Relaxed structures from a DFT study of these cases:
- the reaction O-H* + HfCp(NMe2)3 → O-Hf(C5H5)(NMe2)2* + HNMe2 (HfCp(NMe2)3 = (cyclopentadienyl)tris(dimethylamido)hafnium) at a full inhibitor layer of acetic acid (bound by AcOH + OH* → C2H3O2* + H2O; 6.7 per nm²), less one molecule per cell, on amorphous HfO2 with 6.7 OH per nm²
- the reaction [C2H3O2]* + HfCp(NMe2)3 → NMe2* + [C2H3O2]Hf(C5H5)(NMe2)2* (HfCp(NMe2)3 = (cyclopentadienyl)tris(dimethylamido)hafnium) at a full inhibitor layer of acetic acid (bound by AcOH + OH* → C2H3O2* + H2O; 6.7 per nm²), less one molecule per cell, on amorphous HfO2 with 6.7 OH per nm²
- (cyclopentadienyl)tris(dimethylamido)hafnium adsorbed on a full inhibitor layer of acetic acid (bound by AcOH + OH* → C2H3O2* + H2O; 6.7 per nm²), less one molecule per cell, on amorphous HfO2 with 6.7 OH per nm²
- (cyclopentadienyl)tris(dimethylamido)hafnium adsorbed on a full inhibitor layer of acetic acid (bound by AcOH + OH* → C2H3O2* + H2O; 6.7 per nm²) on amorphous HfO2 with 6.7 OH per nm²

They can include metastable forms and reference structures, such as a clean host or a free molecule. Learned potentials proposed many of the starting structures, and made any amorphous part.

A slab (C25H51Hf29N3O70), relaxed in r2SCAN+rVV10 with the first 49 atoms held:
178
Lattice="11.0452 0 0 -0.3012 10.8186 0 0 0 35" pbc="T T F"
H 3.936 6.808 6
O 4.147 7.473 6.655
H 0.503 1.544 7.021
H 2.618 3.776 7.005
O 1.034 0.885 7.479
O 1.971 3.436 7.627
H 6.892 8.544 7.691
O 1.544 9.102 7.869
O 9.528 8.735 8.066
Hf 3.057 7.979 8.209
H 4.377 10.627 8.22
O 2.018 6.307 8.3
O 4.565 9.685 8.311
O 6.901 8.257 8.61
Hf -0.088 9.996 8.559
O 10.165 4.413 8.75
Hf 2.333 1.742 8.914
O 4.261 1.958 8.916
Hf 1.026 4.792 8.981
H 6.879 6.044 8.958
O 9.872 0.572 9.287
O 6.962 5.309 9.578
O 7.571 2.533 9.751
Hf 8.725 8.243 9.782
O 1.72 0.124 9.932
Hf 5.617 9.168 10.042
O 1.548 3.061 10.13
Hf 8.717 4.309 10.109
O 3.958 7.954 10.117
Hf 5.618 2.347 10.356
O 9.403 6.454 10.389
O 10.53 9.066 10.431
O 5.564 0.263 10.567
Hf 8.797 1.012 10.78
O 7.66 9.826 10.836
O 0.983 5.385 10.872
O 5.046 4.194 10.951
O 6.887 7.56 10.973
O 9.74 2.813 11.216
Hf 6.206 5.764 11.69
O 1.466 8.172 11.661
Hf 0.733 10.249 11.7
Hf -0.152 6.857 11.828
Hf 0.517 3.438 11.92
O 7.726 4.499 11.956
O 4.279 2.079 12.061
O 6.846 1.814 12.203
Hf 3.387 7.977 12.179
O 5.192 9.052 12.168
O 9.974 0.181 12.219
O 1.001 1.497 12.329
O 4.17 6.112 12.333
O 2.798 10.156 12.547
O 10.298 5.013 12.572
Hf 5.203 0.304 12.663
Hf 4.008 3.999 12.668
O 9.395 8.095 12.785
Hf 7.392 8.688 12.778
O 2.135 3.889 13.331
O 6.758 6.832 13.462
O 6.682 10.459 13.515
Hf 7.343 3.116 13.694
O 5.601 4.131 13.724
O 0.399 9.898 13.688
Hf 10.724 1.055 13.939
O 0.427 6.817 13.9
O 8.776 1.711 14.229
O -0.082 3.1 14.229
O 3.002 8.092 14.235
O 4.298 0.367 14.528
Hf 10.221 5.079 14.543
Hf 2.206 10.046 14.628
O 8.25 4.633 14.788
Hf 10.113 8.606 14.863
O 7.928 8.751 14.87
O 1.568 1.181 15.043
Hf 7.93 0.127 15.231
O 6.473 1.815 15.24
Hf 1.782 3.204 15.27
O 9.63 10.565 15.307
Hf 7.402 6.614 15.378
O 9.416 6.733 15.381
Hf 1.838 6.841 15.395
O 3.335 5.463 15.505
O 0.79 4.998 15.769
O 0.981 8.672 15.764
O 3.795 2.885 16.065
O 5.655 7.872 16.055
O 5.811 10.078 16.235
Hf 4.892 1.191 16.26
O 6.201 5.195 16.412
O 3.022 10.351 16.674
C 5.668 8.897 16.751
H 6.852 4.649 16.958
Hf 4.305 4.695 17
O 9.676 8.617 17.122
O 8.186 0.684 17.302
O 1.133 2.789 17.279
O 7.898 7.268 17.407
H 0.723 0.131 17.556
O 1.868 7.012 17.583
C 2.806 0.116 17.724
C 8.893 7.945 17.825
O 6.172 1.33 18.019
H 1.049 9.429 18.122
O 3.483 1.033 18.221
C 7.402 1.105 18.197
O 3.916 6.4 18.197
C 5.55 8.864 18.243
C 1.175 10.508 18.218
C 1.528 3.462 18.272
O 7.611 4.099 18.256
O 2.584 4.154 18.267
C 2.753 6.843 18.453
H 4.627 9.365 18.543
H 5.575 7.85 18.62
O 5.429 4.025 18.703
H 6.372 9.451 18.656
C 6.662 4.185 19.049
H 1.313 0.056 19.23
H 10.844 4.116 19.262
C 9.135 7.902 19.314
H 8.74 2.097 19.492
C 0.656 3.471 19.488
H 9.595 6.938 19.549
C 7.989 1.309 19.564
H 9.807 8.701 19.622
H 0.264 2.47 19.668
H 8.497 0.394 19.874
C 2.437 7.155 19.882
H 8.192 7.952 19.86
H 1.487 7.675 19.977
H 4.23 2.432 20.125
H 7.229 1.584 20.292
H 3.248 7.737 20.32
H 1.184 3.84 20.363
H 2.395 6.204 20.42
H 4.921 0.189 20.495
C 6.901 4.533 20.493
H 7.967 4.579 20.707
H 6.453 5.513 20.683
H 6.086 10.11 20.898
C 3.639 2.553 21.02
H 2.543 0.623 21.179
H 6.408 3.821 21.158
C 5.071 10.356 21.243
H 4.514 9.402 21.258
C 2.732 1.613 21.567
H 4.184 4.604 21.671
C 3.6 3.709 21.831
N 5.405 0.149 22.55
C 2.138 2.184 22.716
H 8.165 3.299 22.946
C 2.68 3.484 22.883
H 6.835 9.911 23.162
H 7.657 1.639 23.295
Hf 4.584 1.873 23.29
H 1.409 1.716 23.362
H 6.578 5.149 23.36
H 5.307 9.104 23.543
C 5.797 10.089 23.481
C 7.572 2.673 23.631
N 6.183 3.088 23.671
H 2.434 4.171 23.679
C 6.075 4.475 24.071
H 5.03 4.784 24.145
H 2.565 10.592 24.441
H 5.818 10.518 24.485
H 8.041 2.752 24.624
H 6.537 4.643 25.056
N 4.097 1.306 25.19
C 3.139 0.24 25.393
H 2.211 0.594 25.872
H 3.252 10.266 26.035
H 5.247 2.674 26.278
C 4.508 1.891 26.446
H 3.659 2.331 26.993
H 4.957 1.137 27.111

A slab (C25H51Hf29N3O70), relaxed in r2SCAN+rVV10 with the first 49 atoms held:
178
Lattice="11.0452 0 0 -0.3012 10.8186 0 0 0 35" pbc="T T F"
H 3.936 6.808 6
O 4.147 7.473 6.655
H 0.503 1.544 7.021
H 2.618 3.776 7.005
O 1.034 0.885 7.479
O 1.971 3.436 7.627
H 6.892 8.544 7.691
O 1.544 9.102 7.869
O 9.528 8.735 8.066
Hf 3.057 7.979 8.209
H 4.377 10.627 8.22
O 2.018 6.307 8.3
O 4.565 9.685 8.311
O 6.901 8.257 8.61
Hf -0.088 9.996 8.559
O 10.165 4.413 8.75
Hf 2.333 1.742 8.914
O 4.261 1.958 8.916
Hf 1.026 4.792 8.981
H 6.879 6.044 8.958
O 9.872 0.572 9.287
O 6.962 5.309 9.578
O 7.571 2.533 9.751
Hf 8.725 8.243 9.782
O 1.72 0.124 9.932
Hf 5.617 9.168 10.042
O 1.548 3.061 10.13
Hf 8.717 4.309 10.109
O 3.958 7.954 10.117
Hf 5.618 2.347 10.356
O 9.403 6.454 10.389
O 10.53 9.066 10.431
O 5.564 0.263 10.567
Hf 8.797 1.012 10.78
O 7.66 9.826 10.836
O 0.983 5.385 10.872
O 5.046 4.194 10.951
O 6.887 7.56 10.973
O 9.74 2.813 11.216
Hf 6.206 5.764 11.69
O 1.466 8.172 11.661
Hf 0.733 10.249 11.7
Hf -0.152 6.857 11.828
Hf 0.517 3.438 11.92
O 7.726 4.499 11.956
O 4.279 2.079 12.061
O 6.846 1.814 12.203
Hf 3.387 7.977 12.179
O 5.192 9.052 12.168
O 9.976 0.178 12.215
O 1.001 1.497 12.328
O 4.172 6.111 12.334
O 2.8 10.158 12.548
O 10.299 5.015 12.573
Hf 5.199 0.303 12.662
Hf 4.011 4 12.673
O 9.395 8.094 12.784
Hf 7.391 8.682 12.779
O 2.135 3.886 13.327
O 6.759 6.825 13.466
O 6.681 10.457 13.507
Hf 7.346 3.116 13.692
O 5.603 4.134 13.733
O 0.402 9.897 13.686
Hf 10.722 1.053 13.934
O 0.428 6.822 13.902
O 8.776 1.708 14.221
O -0.085 3.1 14.223
O 3.004 8.099 14.234
O 4.3 0.368 14.533
Hf 10.227 5.082 14.543
Hf 2.208 10.046 14.632
O 8.254 4.63 14.794
Hf 10.116 8.603 14.861
O 7.928 8.747 14.869
O 1.563 1.177 15.039
Hf 7.93 0.12 15.218
O 6.476 1.816 15.24
Hf 1.779 3.189 15.259
O 9.63 10.562 15.298
Hf 7.403 6.604 15.387
O 9.417 6.732 15.381
Hf 1.846 6.846 15.398
O 3.358 5.488 15.48
O 0.802 5.004 15.763
O 0.983 8.677 15.764
O 3.787 2.886 16.035
O 5.664 7.872 16.061
O 5.814 10.078 16.23
Hf 4.895 1.198 16.26
O 6.223 5.195 16.479
O 3.02 10.377 16.687
C 5.68 8.899 16.754
Hf 4.303 4.695 16.976
H 6.847 4.701 17.101
O 9.682 8.617 17.122
O 8.208 0.678 17.275
O 1.092 2.792 17.258
O 7.911 7.26 17.408
H 0.712 0.115 17.491
O 1.935 7.054 17.582
C 2.792 0.162 17.722
C 8.905 7.938 17.826
O 6.194 1.294 18.022
O 3.463 1.088 18.211
C 7.426 1.067 18.184
C 1.433 3.566 18.198
O 2.508 4.222 18.202
O 3.967 6.388 18.195
C 5.573 8.871 18.247
H 1.059 9.472 18.175
C 1.155 10.558 18.202
O 7.506 4.11 18.447
C 2.824 6.884 18.45
H 5.597 7.858 18.627
H 4.655 9.377 18.557
O 5.301 3.893 18.684
H 6.396 9.455 18.661
H 10.552 4.025 18.935
H 1.253 0.162 19.183
C 6.491 4.034 19.158
C 0.474 3.714 19.339
C 9.147 7.889 19.314
C 8.027 1.228 19.549
H 8.763 2.031 19.5
H 9.533 6.895 19.559
H 9.87 8.643 19.617
H 8.552 0.309 19.817
H 0.327 2.742 19.814
C 2.556 7.281 19.866
H 8.207 8.007 19.856
H 1.556 7.692 19.982
H 0.831 4.434 20.071
H 5.022 0.757 20.173
H 3.3 8.012 20.19
H 7.27 1.47 20.289
H 2.684 6.399 20.498
H 3.12 2.271 20.718
C 6.592 4.149 20.654
H 3.654 3.931 20.907
H 6.197 5.13 20.936
C 4.837 0.064 20.983
H 7.627 4.078 20.984
H 2.613 0.059 21.1
H 5.969 3.402 21.151
C 3.194 3.085 21.438
C 3.257 10.508 21.466
H 6.573 10.25 21.631
H 2.177 3.393 21.725
C 5.502 10.185 21.742
H 7.495 1.622 22.477
C 3.433 9.575 22.515
N 3.96 2.706 22.607
C 4.822 9.381 22.693
H 4.709 4.661 22.944
H 2.647 9.111 23.093
Hf 4.65 0.946 23.377
H 5.289 8.735 23.422
C 4.156 3.865 23.465
C 7.656 1.679 23.555
H 8.451 0.962 23.816
H 8.047 2.686 23.771
H 3.193 4.294 23.78
N 6.431 1.424 24.283
H 4.716 3.602 24.367
H 2.068 2.279 24.644
N 3.426 0.724 24.988
H 1.326 0.787 25.248
C 2.213 1.436 25.32
H 4.245 9.868 25.599
C 6.649 1.582 25.705
H 2.49 9.676 25.78
H 6.996 2.599 25.948
C 3.32 10.397 25.851
H 7.418 0.887 26.08
H 5.727 1.402 26.26
H 2.244 1.822 26.35
H 3.401 10.698 26.906

A slab (C25H51Hf29N3O70), relaxed in r2SCAN+rVV10 with the first 49 atoms held:
178
Lattice="11.0452 0 0 -0.3012 10.8186 0 0 0 35" pbc="T T F"
H 3.936 6.808 6
O 4.147 7.473 6.655
H 0.503 1.544 7.021
H 2.618 3.776 7.005
O 1.034 0.885 7.479
O 1.971 3.436 7.627
H 6.892 8.544 7.691
O 1.544 9.102 7.869
O 9.528 8.735 8.066
Hf 3.057 7.979 8.209
H 4.377 10.627 8.22
O 2.018 6.307 8.3
O 4.565 9.685 8.311
O 6.901 8.257 8.61
Hf -0.088 9.996 8.559
O 10.165 4.413 8.75
Hf 2.333 1.742 8.914
O 4.261 1.958 8.916
Hf 1.026 4.792 8.981
H 6.879 6.044 8.958
O 9.872 0.572 9.287
O 6.962 5.309 9.578
O 7.571 2.533 9.751
Hf 8.725 8.243 9.782
O 1.72 0.124 9.932
Hf 5.617 9.168 10.042
O 1.548 3.061 10.13
Hf 8.717 4.309 10.109
O 3.958 7.954 10.117
Hf 5.618 2.347 10.356
O 9.403 6.454 10.389
O 10.53 9.066 10.431
O 5.564 0.263 10.567
Hf 8.797 1.012 10.78
O 7.66 9.826 10.836
O 0.983 5.385 10.872
O 5.046 4.194 10.951
O 6.887 7.56 10.973
O 9.74 2.813 11.216
Hf 6.206 5.764 11.69
O 1.466 8.172 11.661
Hf 0.733 10.249 11.7
Hf -0.152 6.857 11.828
Hf 0.517 3.438 11.92
O 7.726 4.499 11.956
O 4.279 2.079 12.061
O 6.846 1.814 12.203
Hf 3.387 7.977 12.179
O 5.192 9.052 12.168
O 9.976 0.18 12.218
O 1.001 1.498 12.33
O 4.171 6.112 12.335
O 2.798 10.156 12.547
O 10.3 5.014 12.573
Hf 5.204 0.304 12.663
Hf 4.008 3.999 12.669
O 9.395 8.095 12.785
Hf 7.392 8.688 12.777
O 2.134 3.889 13.331
O 6.758 6.831 13.461
O 6.682 10.459 13.513
Hf 7.345 3.117 13.693
O 5.601 4.132 13.723
O 0.4 9.899 13.688
Hf 10.726 1.056 13.939
O 0.428 6.818 13.902
O 8.777 1.711 14.225
O -0.082 3.101 14.232
O 3.002 8.093 14.235
O 4.299 0.366 14.528
Hf 10.224 5.08 14.544
Hf 2.207 10.046 14.628
O 8.251 4.634 14.787
Hf 10.115 8.606 14.864
O 7.927 8.75 14.869
O 1.568 1.182 15.044
Hf 7.931 0.127 15.227
O 6.474 1.816 15.24
Hf 1.782 3.205 15.271
O 9.63 10.566 15.305
Hf 7.405 6.617 15.377
O 9.418 6.734 15.384
Hf 1.839 6.841 15.397
O 3.335 5.461 15.498
O 0.791 5.001 15.771
O 0.982 8.673 15.765
O 3.795 2.884 16.059
O 5.652 7.873 16.055
O 5.813 10.078 16.233
Hf 4.894 1.192 16.26
O 6.206 5.199 16.409
C 5.667 8.898 16.75
O 3.024 10.355 16.675
Hf 4.31 4.694 16.991
H 6.86 4.654 16.954
O 9.676 8.622 17.119
O 8.188 0.684 17.295
O 1.142 2.794 17.286
O 7.898 7.274 17.407
H 0.722 0.131 17.545
O 1.88 7.014 17.587
C 2.805 0.122 17.724
C 8.894 7.95 17.825
O 6.173 1.319 18.02
H 1.051 9.433 18.117
O 3.481 1.039 18.222
C 7.406 1.101 18.193
O 3.93 6.398 18.19
C 5.545 8.866 18.242
C 1.172 10.512 18.212
C 1.552 3.451 18.282
O 7.615 4.105 18.257
O 2.602 4.152 18.268
C 2.767 6.839 18.454
H 4.61 9.347 18.537
H 5.585 7.852 18.62
O 5.43 4.003 18.681
H 6.352 9.468 18.661
C 6.657 4.182 19.041
H 1.302 0.059 19.222
H 10.866 4.036 19.318
C 9.14 7.909 19.313
H 8.761 2.075 19.487
C 0.71 3.429 19.519
H 9.631 6.959 19.542
C 7.995 1.302 19.558
H 9.79 8.726 19.622
H 0.37 2.413 19.716
H 8.485 0.378 19.874
C 2.456 7.134 19.887
H 8.197 7.928 19.861
H 1.515 7.67 19.991
H 4.344 2.546 20.188
H 7.239 1.594 20.283
H 3.278 7.69 20.339
H 1.246 3.82 20.38
H 2.394 6.173 20.407
H 5.166 0.206 20.547
C 6.872 4.53 20.487
H 7.933 4.647 20.702
H 6.352 5.469 20.698
H 2.701 0.578 20.968
C 3.706 2.553 21.061
H 6.437 3.769 21.14
H 4.446 9.388 21.096
H 6.132 9.909 21.079
C 5.105 10.253 21.282
C 2.816 1.532 21.459
H 4.121 4.555 21.944
C 3.574 3.624 21.982
H 8.34 2.826 22.516
C 2.137 1.96 22.621
N 4.976 10.733 22.638
H 7.716 1.183 22.779
C 2.603 3.258 22.947
H 1.395 1.393 23.164
C 7.763 2.187 23.205
Hf 4.624 1.748 23.251
N 6.431 2.695 23.439
H 6.936 4.761 23.37
H 6.344 9.319 23.42
H 4.648 8.812 23.46
C 5.315 9.681 23.576
H 2.287 3.854 23.791
C 6.467 4.016 24.033
H 8.342 2.134 24.143
H 5.456 4.368 24.265
H 5.23 10.028 24.607
H 7.035 4.016 24.976
N 4.119 1.562 25.231
H 2.02 1.722 25.258
H 6.174 1.407 25.696
C 2.857 1.581 25.938
C 5.2 1.396 26.191
H 2.69 0.64 26.485
H 5.108 0.446 26.74
H 2.828 2.39 26.685
H 5.195 2.201 26.942

A slab (C14H28Hf28O70), relaxed in r2SCAN+rVV10 with the first 49 atoms held:
140
Lattice="11.0452 0 0 -0.3012 10.8186 0 0 0 30" pbc="T T F"
H 3.936 6.808 6
O 4.147 7.473 6.655
H 0.503 1.544 7.021
H 2.618 3.776 7.005
O 1.034 0.885 7.479
O 1.971 3.436 7.627
H 6.892 8.544 7.691
O 1.544 9.102 7.87
O 9.528 8.735 8.066
Hf 3.057 7.979 8.209
H 4.377 10.627 8.22
O 2.018 6.307 8.3
O 4.565 9.685 8.312
O 6.901 8.257 8.61
Hf -0.088 9.996 8.559
O 10.165 4.413 8.75
Hf 2.333 1.742 8.914
O 4.261 1.958 8.916
Hf 1.026 4.792 8.981
H 6.879 6.044 8.958
O 9.872 0.572 9.287
O 6.962 5.309 9.578
O 7.571 2.533 9.751
Hf 8.725 8.243 9.782
O 1.72 0.124 9.932
Hf 5.617 9.168 10.042
O 1.548 3.061 10.13
Hf 8.717 4.309 10.109
O 3.958 7.954 10.117
Hf 5.618 2.347 10.356
O 9.403 6.454 10.389
O 10.53 9.066 10.431
O 5.564 0.263 10.567
Hf 8.797 1.012 10.78
O 7.66 9.826 10.836
O 0.983 5.385 10.872
O 5.046 4.194 10.951
O 6.887 7.56 10.973
O 9.74 2.813 11.216
Hf 6.206 5.764 11.69
O 1.466 8.172 11.661
Hf 0.733 10.249 11.7
Hf -0.152 6.857 11.828
Hf 0.517 3.438 11.92
O 7.726 4.499 11.956
O 4.279 2.079 12.061
O 6.846 1.814 12.203
Hf 3.387 7.977 12.179
O 5.192 9.052 12.168
O 9.976 0.176 12.215
O 1 1.495 12.328
O 4.172 6.111 12.334
O 2.8 10.16 12.547
O 10.299 5.015 12.573
Hf 5.2 0.303 12.662
Hf 4.012 4 12.676
O 9.395 8.093 12.784
Hf 7.391 8.682 12.78
O 2.134 3.884 13.325
O 6.759 6.824 13.468
O 6.682 10.456 13.508
Hf 7.346 3.114 13.694
O 5.604 4.131 13.739
O 0.402 9.894 13.685
Hf 10.722 1.05 13.934
O 0.429 6.821 13.899
O 8.776 1.706 14.223
O -0.087 3.097 14.222
O 3.006 8.102 14.23
O 4.301 0.373 14.532
Hf 10.229 5.08 14.543
Hf 2.209 10.049 14.63
O 8.255 4.63 14.792
Hf 10.118 8.604 14.861
O 7.929 8.745 14.87
O 1.561 1.171 15.038
Hf 7.93 0.119 15.222
O 6.48 1.817 15.249
Hf 1.774 3.187 15.259
O 9.629 10.56 15.298
Hf 7.408 6.602 15.388
O 9.42 6.73 15.379
Hf 1.849 6.845 15.389
O 3.374 5.505 15.452
O 0.809 4.999 15.758
O 0.988 8.674 15.762
O 3.781 2.888 16.013
O 5.663 7.863 16.068
O 5.807 10.07 16.217
Hf 4.894 1.201 16.263
O 6.238 5.201 16.502
C 5.677 8.898 16.75
O 3.033 10.361 16.683
Hf 4.304 4.697 16.949
H 6.848 4.725 17.15
O 9.696 8.61 17.12
O 8.204 0.636 17.291
O 1.085 2.759 17.26
O 7.919 7.262 17.41
O 1.937 7.037 17.573
C 2.816 0.133 17.731
H 0.728 0.16 17.661
C 8.922 7.929 17.825
O 6.186 1.25 18.028
H 1.076 9.421 18.096
C 7.409 0.995 18.204
O 3.469 1.08 18.2
C 1.526 3.429 18.235
O 2.528 4.191 18.161
O 3.962 6.367 18.21
C 5.58 8.876 18.246
C 1.207 10.49 18.256
C 2.82 6.87 18.447
O 7.463 4.111 18.535
O 5.255 3.821 18.631
H 5.538 7.862 18.622
H 6.46 9.387 18.641
H 4.713 9.458 18.566
C 6.414 3.956 19.177
C 9.181 7.862 19.309
H 1.096 10.787 19.297
C 0.78 3.344 19.531
H -0.089 4.005 19.456
H 9.574 6.867 19.535
C 7.981 1.096 19.588
H 8.559 2.021 19.638
H 9.905 8.615 19.613
H 0.405 2.333 19.679
H 8.665 0.264 19.76
C 2.533 7.282 19.858
H 8.249 7.968 19.865
H 1.528 7.685 19.955
H 3.269 8.024 20.174
H 7.196 1.121 20.339
H 1.402 3.658 20.365
H 2.66 6.411 20.502
C 6.415 3.957 20.683
H 5.966 4.896 21.016
H 5.788 3.15 21.059
H 7.425 3.886 21.079

A slab (C14H28Hf28O70), relaxed in r2SCAN+rVV10 with the first 49 atoms held:
140
Lattice="11.0452 0 0 -0.3012 10.8186 0 0 0 30" pbc="T T F"
H 3.936 6.808 6
O 4.147 7.473 6.655
H 0.503 1.544 7.021
H 2.618 3.776 7.005
O 1.034 0.885 7.479
O 1.971 3.436 7.627
H 6.892 8.544 7.691
O 1.544 9.102 7.87
O 9.528 8.735 8.066
Hf 3.057 7.979 8.209
H 4.377 10.627 8.22
O 2.018 6.307 8.3
O 4.565 9.685 8.312
O 6.901 8.257 8.61
Hf -0.088 9.996 8.559
O 10.165 4.413 8.75
Hf 2.333 1.742 8.914
O 4.261 1.958 8.916
Hf 1.026 4.792 8.981
H 6.879 6.044 8.958
O 9.872 0.572 9.287
O 6.962 5.309 9.578
O 7.571 2.533 9.751
Hf 8.725 8.243 9.782
O 1.72 0.124 9.932
Hf 5.617 9.168 10.042
O 1.548 3.061 10.13
Hf 8.717 4.309 10.109
O 3.958 7.954 10.117
Hf 5.618 2.347 10.356
O 9.403 6.454 10.389
O 10.53 9.066 10.431
O 5.564 0.263 10.567
Hf 8.797 1.012 10.78
O 7.66 9.826 10.836
O 0.983 5.385 10.872
O 5.046 4.194 10.951
O 6.887 7.56 10.973
O 9.74 2.813 11.216
Hf 6.206 5.764 11.69
O 1.466 8.172 11.661
Hf 0.733 10.249 11.7
Hf -0.152 6.857 11.828
Hf 0.517 3.438 11.92
O 7.726 4.499 11.956
O 4.279 2.079 12.061
O 6.846 1.814 12.203
Hf 3.387 7.977 12.179
O 5.192 9.052 12.168
O 9.975 0.163 12.195
O 1.009 1.485 12.327
O 4.16 6.114 12.365
O 2.802 10.16 12.577
Hf 5.202 0.307 12.686
Hf 4.041 3.969 12.664
O 10.37 5.058 12.673
O 9.387 8.095 12.763
Hf 7.385 8.679 12.769
O 2.162 3.866 13.251
O 6.771 6.822 13.441
O 6.685 10.454 13.512
Hf 7.385 3.155 13.682
O 5.627 4.144 13.728
O 0.406 9.886 13.673
Hf 10.68 1.041 13.907
O 0.417 6.966 13.965
O 8.761 1.7 14.223
O 10.95 3.091 14.153
O 3.103 8.113 14.28
O 4.293 0.431 14.552
Hf 2.214 10.184 14.643
O 8.274 4.701 14.708
Hf 10.32 5.084 14.68
Hf 10.1 8.603 14.828
O 7.954 8.729 14.844
O 1.462 1.099 15.051
Hf 1.796 3.113 15.14
Hf 7.911 0.107 15.234
O 6.543 1.837 15.282
O 9.612 10.564 15.29
Hf 7.435 6.607 15.366
Hf 1.872 7.066 15.406
O 1.278 5.103 15.501
O 9.468 6.732 15.456
O 1.006 8.782 15.788
O 3.592 2.815 15.857
O 5.638 7.846 15.857
O 5.729 10.045 16.133
Hf 4.963 1.377 16.322
O 6.231 5.329 16.492
C 5.477 8.859 16.563
O 10.11 4.091 16.723
O 2.938 10.768 16.86
O 9.726 8.63 17.105
O 0.979 3.024 17.171
O 8.164 0.42 17.364
O 4.238 5.276 17.449
O 7.854 7.419 17.376
C 10.863 3.492 17.507
C 5.506 5.285 17.524
O 2.217 7.209 17.515
H 0.163 10.635 17.54
C 2.471 0.365 17.822
C 8.906 7.998 17.801
O 5.034 2.831 17.882
C 5.022 8.684 17.981
H 4.494 7.743 18.086
H 1.151 9.324 18.111
O 6.117 0.718 18.199
C 0.983 10.391 18.226
C 7.346 0.499 18.329
Hf 3.102 3.595 18.302
H 4.425 9.516 18.339
O 2.725 1.431 18.415
O 1.681 5.251 18.391
C 2.052 6.446 18.515
H 5.937 8.637 18.58
H 5.438 2.497 18.688
H 7.088 4.704 18.817
H 10.023 2.174 18.9
C 10.41 3.197 18.902
C 6.173 5.294 18.866
H 6.473 6.323 19.068
H 9.612 3.874 19.196
H 0.695 10.67 19.238
C 9.189 7.861 19.277
H 9.59 6.856 19.441
H 0.195 3.243 19.607
H 5.501 4.932 19.643
H 9.929 8.589 19.603
C 7.88 0.336 19.725
H 8.603 10.791 19.713
C 2.291 6.984 19.889
H 8.277 7.945 19.868
H 2.769 7.96 19.869
O 3.45 3.732 20.039
H 7.842 1.303 20.232
H 6.935 10.48 20.29
H 2.878 6.248 20.444
H 1.326 7.066 20.396
